Relaxed crystal structures

FeIrCl6 (P-31c), relaxed in r2SCAN+U+rVV10:
{"group": "P-31c", "cell": {"a": 6.014, "c": 11.41}, "sites": [["Fe", "2a", 0, 0, 0.25], ["Ir", "2c", "1/3", "2/3", 0.25], ["Cl", "12i", 0.0201, 0.3398, 0.1323]]}

FeAu3Cl6 (P-31m), relaxed in r2SCAN+U+rVV10:
{"group": "P-31m", "cell": {"a": 6.062, "c": 6.853}, "sites": [["Fe", "1a", 0, 0, 0], ["Au", "3g", 0.5, 0, 0.5], ["Cl", "6k", 0.3313, 0, 0.191]]}

FeIrCl6 (P-31m), relaxed in r2SCAN+U+rVV10:
{"group": "P-31m", "cell": {"a": 6.076, "c": 5.902}, "sites": [["Fe", "1a", 0, 0, 0], ["Ir", "1b", 0, 0, 0.5], ["Cl", "6k", 0.3059, 0, 0.2561]]}

TlFeCl6 (R-3), relaxed in r2SCAN+U+rVV10:
{"group": "R-3", "cell": {"a": 6.163, "c": 16.987}, "sites": [["Fe", "3a", 0, 0, 0], ["Tl", "3b", 0, 0, 0.5], ["Cl", "18f", -0.0141, 0.3128, 0.0795]]}

FeIrSeCl5 (P-1), relaxed in r2SCAN+U+rVV10:
{"group": "P-1", "cell": {"a": 6.175, "b": 6.573, "c": 11.592, "alpha": 105.58, "beta": 79.86, "gamma": 122.98}, "sites": [["Fe", "2i", 0.8508, 0.5806, 0.2749], ["Ir", "2i", 0.1811, 0.2655, 0.2328], ["Se", "2i", 0.901, -0.0611, 0.0878], ["Cl", "2i", 0.5449, 0.2787, 0.1218], ["Cl", "2i", 0.2097, 0.554, 0.1412], ["Cl", "2i", 0.4867, 0.6069, 0.3762], ["Cl", "2i", 0.1591, 0.0029, 0.3475], ["Cl", "2i", 0.8501, 0.2887, 0.3591]]}

Ag3FeCl6 (P21/c), relaxed in r2SCAN+U+rVV10:
{"group": "P2_1/n", "cell": {"a": 6.443, "b": 6.781, "c": 9.667, "beta": 90.1}, "sites": [["Fe", "2a", 0, 0, 0], ["Ag", "2d", 0, 0, 0.5], ["Ag", "4e", 0.9659, 0.4105, 0.2515], ["Cl", "4e", 0.1388, 0.052, 0.2299], ["Cl", "4e", 0.1561, 0.3042, 0.9282], ["Cl", "4e", 0.3071, 0.8295, 0.9321]]}

FeAu3Cl6 (R-3), relaxed in r2SCAN+U+rVV10:
{"group": "R-3", "cell": {"a": 6.198, "c": 20.727}, "sites": [["Fe", "3a", 0, 0, 0], ["Au", "9d", 0.5, 0, 0.5], ["Cl", "18f", 0.3246, 0.0052, 0.0647]]}

FeAu3Cl6 (P312), relaxed in r2SCAN+U+rVV10:
{"group": "P312", "cell": {"a": 6.168, "c": 6.898}, "sites": [["Fe", "1a", 0, 0, 0], ["Au", "3k", 0.8339, 0.1661, 0.5], ["Cl", "6l", 0.3243, -0.0004, 0.1949]]}

Ag3FeCl6 (R3), relaxed in r2SCAN+U+rVV10:
{"group": "R3", "cell": {"a": 6.665, "c": 17.17}, "sites": [["Fe", "3a", 0, 0, 0.165], ["Ag", "3a", 0, 0, 0.3809], ["Ag", "3a", 0, 0, 0.6587], ["Ag", "3a", 0, 0, 0.8659], ["Cl", "9b", 0.2812, -0.0183, 0.2483], ["Cl", "9b", 0.3129, 0.282, 0.0872]]}

Cs3FeCl5 (I4/mcm), relaxed in r2SCAN+U+rVV10:
{"group": "I4/mcm", "cell": {"a": 9.036, "c": 14.786}, "sites": [["Cs", "4a", 0, 0, 0.25], ["Cs", "8h", 0.6605, 0.1605, 0], ["Fe", "4b", 0, 0.5, 0.25], ["Cl", "4c", 0, 0, 0], ["Cl", "16l", 0.1437, 0.6437, 0.1553]]}
